Relaxed crystal structures

Sc3RhSi3 (C2/m), relaxed in r2SCAN:
{"group": "C2/m", "cell": {"a": 10.019, "b": 4.023, "c": 12.852, "beta": 110.36}, "sites": [["Sc", "4i", 0.0213, 0, 0.3754], ["Sc", "4i", 0.2393, 0, 0.2257], ["Sc", "4i", 0.8987, 0, 0.0789], ["Rh", "4i", 0.2559, 0, 0.5884], ["Si", "4i", 0.3728, 0, 0.4527], ["Si", "4i", 0.5382, 0, 0.2351], ["Si", "4i", 0.6169, 0, 0.0747]]}

LiY4RhSi4 (P21/m), relaxed in r2SCAN:
{"group": "P2_1/m", "cell": {"a": 10.705, "b": 4.208, "c": 10.147, "beta": 118.39}, "sites": [["Y", "2e", 0.7507, 0.25, 0.3203], ["Y", "2e", 0.746, 0.25, 0.67], ["Y", "2e", 0.9439, 0.25, 0.1152], ["Y", "2e", 0.57, 0.25, 0.9073], ["Rh", "2e", 0.0179, 0.25, 0.6204], ["Li", "2e", 0.4725, 0.25, 0.3657], ["Si", "2e", 0.1113, 0.25, 0.4404], ["Si", "2e", 0.3798, 0.25, 0.5709], ["Si", "2e", 0.2241, 0.25, 0.1077], ["Si", "2e", 0.2464, 0.25, 0.8755]]}

LiLu4RhSi4 (P21/m), relaxed in r2SCAN:
{"group": "P2_1/m", "cell": {"a": 10.415, "b": 4.122, "c": 9.859, "beta": 118.19}, "sites": [["Lu", "2e", 0.7491, 0.25, 0.3205], ["Lu", "2e", 0.7464, 0.25, 0.6701], ["Lu", "2e", 0.9417, 0.25, 0.1144], ["Lu", "2e", 0.5693, 0.25, 0.9076], ["Rh", "2e", 0.0195, 0.25, 0.6239], ["Li", "2e", 0.4703, 0.25, 0.3629], ["Si", "2e", 0.1147, 0.25, 0.4378], ["Si", "2e", 0.3842, 0.25, 0.5741], ["Si", "2e", 0.2209, 0.25, 0.11], ["Si", "2e", 0.2527, 0.25, 0.8775]]}

LiY4RhSi4 (C2/m), relaxed in r2SCAN:
{"group": "C2/m", "cell": {"a": 17.825, "b": 4.213, "c": 10.726, "beta": 93.26}, "sites": [["Y", "4i", 0.1615, 0, 0.1589], ["Y", "4i", 0.338, 0, 0.3362], ["Y", "4i", 0.0527, 0, 0.8645], ["Y", "4i", 0.4494, 0, 0.637], ["Rh", "4i", 0.3115, 0, 0.0412], ["Li", "4i", 0.1862, 0, 0.4602], ["Si", "4i", 0.2187, 0, 0.8615], ["Si", "4i", 0.2823, 0, 0.6589], ["Si", "4i", 0.0566, 0, 0.5717], ["Si", "4i", 0.4397, 0, 0.9353]]}

LiY4RhSi4 (P21/m), relaxed in r2SCAN:
{"group": "P2_1/m", "cell": {"a": 10.49, "b": 4.217, "c": 10.216, "beta": 117.67}, "sites": [["Y", "2e", 0.7551, 0.25, 0.3277], ["Y", "2e", 0.7499, 0.25, 0.6801], ["Y", "2e", 0.9422, 0.25, 0.1148], ["Y", "2e", 0.5696, 0.25, 0.9077], ["Rh", "2e", 0.0223, 0.25, 0.6198], ["Li", "2e", 0.4192, 0.25, 0.5514], ["Si", "2e", 0.1127, 0.25, 0.434], ["Si", "2e", 0.4594, 0.25, 0.312], ["Si", "2e", 0.218, 0.25, 0.0999], ["Si", "2e", 0.2522, 0.25, 0.871]]}

LiLu4RhSi4 (P21/m), relaxed in PBE:
{"group": "P2_1/m", "cell": {"a": 10.346, "b": 4.151, "c": 9.923, "beta": 117.05}, "sites": [["Lu", "2e", 0.7609, 0.25, 0.6708], ["Lu", "2e", 0.7542, 0.25, 0.3161], ["Lu", "2e", 0.559, 0.25, 0.8889], ["Lu", "2e", 0.932, 0.25, 0.0943], ["Rh", "2e", 0.0734, 0.25, 0.4476], ["Li", "2e", 0.479, 0.25, 0.3785], ["Si", "2e", 0.3537, 0.25, 0.5641], ["Si", "2e", 0.0345, 0.25, 0.6765], ["Si", "2e", 0.2823, 0.25, 0.9053], ["Si", "2e", 0.2351, 0.25, 0.1221]]}

LiLa4RhSi4 (P21/m), relaxed in PBE:
{"group": "P2_1/m", "cell": {"a": 11.121, "b": 4.447, "c": 10.752, "beta": 118.86}, "sites": [["La", "2e", 0.7523, 0.25, 0.6691], ["La", "2e", 0.7571, 0.25, 0.3229], ["La", "2e", 0.5571, 0.25, 0.8897], ["La", "2e", 0.9447, 0.25, 0.1088], ["Rh", "2e", 0.0693, 0.25, 0.4556], ["Li", "2e", 0.4793, 0.25, 0.3792], ["Si", "2e", 0.3518, 0.25, 0.5536], ["Si", "2e", 0.0235, 0.25, 0.6603], ["Si", "2e", 0.2624, 0.25, 0.8957], ["Si", "2e", 0.2425, 0.25, 0.1111]]}

LiGd4RhSi4 (P21/m), relaxed in r2SCAN:
{"group": "P2_1/m", "cell": {"a": 10.682, "b": 4.239, "c": 10.312, "beta": 117.68}, "sites": [["Gd", "2e", 0.7558, 0.25, 0.6695], ["Gd", "2e", 0.7529, 0.25, 0.3171], ["Gd", "2e", 0.5573, 0.25, 0.8934], ["Gd", "2e", 0.9388, 0.25, 0.1008], ["Rh", "2e", 0.0719, 0.25, 0.4512], ["Li", "2e", 0.4801, 0.25, 0.378], ["Si", "2e", 0.3521, 0.25, 0.5586], ["Si", "2e", 0.0297, 0.25, 0.6631], ["Si", "2e", 0.2661, 0.25, 0.8981], ["Si", "2e", 0.2395, 0.25, 0.1178]]}
